Relaxed surfaces of Ba2Zn (I4/mmm)

Miller indices refer to the conventional cell with roughly a = 4.2 Å, c = 15.2 Å. A slab's termination, or an adsorbate's site, needn't be the most stable one. Unless it was free, the lattice is the bulk crystal's, which may come from another functional.

A (001) slab (2 Ba and 1 Zn atoms), relaxed in RPBE:
3
Lattice="4.107 0 0 0 4.107 0 0 0 19.6263" pbc="T T F"
Ba 0 0 7.835
Zn 2.053 2.053 9.813
Ba 0 0 11.791

A (001) slab with C added as an adsorbate (4 Ba, 1 C and 2 Zn atoms), relaxed in RPBE with the first 4 atoms held:
7
Lattice="4.107 4.107 0 -4.107 4.107 0 0 0 19.6263" pbc="T T F"
Ba 0 0 6.585
Ba 0 4.107 6.585
Zn -2.053 2.053 8.563
Zn 2.053 2.053 8.563
C -2.044 2.053 10.515
Ba -4.104 4.106 10.759
Ba 0.003 4.108 10.759

A (001) slab with C added as an adsorbate (4 Ba, 1 C and 2 Zn atoms), relaxed in RPBE with the first 4 atoms held:
7
Lattice="4.107 4.107 0 -4.107 4.107 0 0 0 19.6263" pbc="T T F"
Ba 0 0 6.585
Ba 0 4.107 6.585
Zn -2.053 2.053 8.563
Zn 2.053 2.053 8.563
C 0 2.047 8.51
Ba 0 0.039 10.448
Ba 0 4.057 10.445

A (001) slab with O added as an adsorbate (4 Ba, 1 O and 2 Zn atoms), relaxed in RPBE with the first 4 atoms held:
7
Lattice="4.107 4.107 0 -4.107 4.107 0 0 0 19.6263" pbc="T T F"
Ba 0 0 6.585
Ba 0 4.107 6.585
Zn -2.053 2.053 8.563
Zn 2.053 2.053 8.563
Ba 3.986 4.027 10.625
Ba -0.121 4.187 10.625
O -1.679 6.16 10.645

A (001) slab with O added as an adsorbate (4 Ba, 1 O and 2 Zn atoms), relaxed in RPBE with the first 4 atoms held:
7
Lattice="4.107 4.107 0 -4.107 4.107 0 0 0 19.6263" pbc="T T F"
Ba 0 0 6.585
Ba 0 4.107 6.585
Zn -2.053 2.053 8.563
Zn 2.053 2.053 8.563
Ba -0.11 0.11 10.637
O -1.873 1.873 10.628
Ba -0.016 4.123 10.577

A (001) slab with O added as an adsorbate (4 Ba, 1 O and 2 Zn atoms), relaxed in RPBE with the first 4 atoms held:
7
Lattice="4.107 4.107 0 -4.107 4.107 0 0 0 19.6263" pbc="T T F"
Ba 0 0 6.585
Ba 0 4.107 6.585
Zn -2.053 2.053 8.563
Zn 2.053 2.053 8.563
Ba 0 0 10.588
O -2.053 2.053 10.618
Ba 0 4.107 10.588

A (001) slab (4 Ba and 2 Zn atoms), relaxed in r2SCAN+rVV10:
6
Lattice="4.1109 0 0 0 4.1109 0 0 0 27.1005" pbc="T T F"
Ba 0 0 7.865
Zn 2.055 2.055 9.69
Ba 0 0 11.637
Ba 2.055 2.055 15.464
Zn 0 0 17.411
Ba 2.055 2.055 19.236

A (107) slab (16 Ba and 8 Zn atoms), relaxed in r2SCAN+rVV10:
24
Lattice="4.1109 0 0 -2.0555 16.2361 0 0 0 30.5762" pbc="T T F"
Ba 0 3.067 8.145
Ba 0 7.802 9.292
Zn 2.055 5.294 9.511
Ba 2.055 15.337 9.69
Zn 2.055 1.747 10.541
Ba 2.055 11.514 11.552
Ba 0 4.239 11.778
Zn 0 14.212 12.207
Ba 0 0.622 13.167
Ba 2.055 7.898 13.604
Zn 0 10.613 14.244
Ba 2.055 13.292 14.841
Ba 2.055 4.293 15.735
Zn 0 6.971 16.332
Ba 2.055 9.686 16.973
Ba 2.055 0.726 17.409
Zn 0 3.372 18.369
Ba 0 13.346 18.798
Ba 2.055 6.071 19.024
Zn 2.055 15.837 20.035
Ba 2.055 2.247 20.886
Zn 2.055 12.29 21.065
Ba 0 9.783 21.284
Ba 0 14.517 22.431
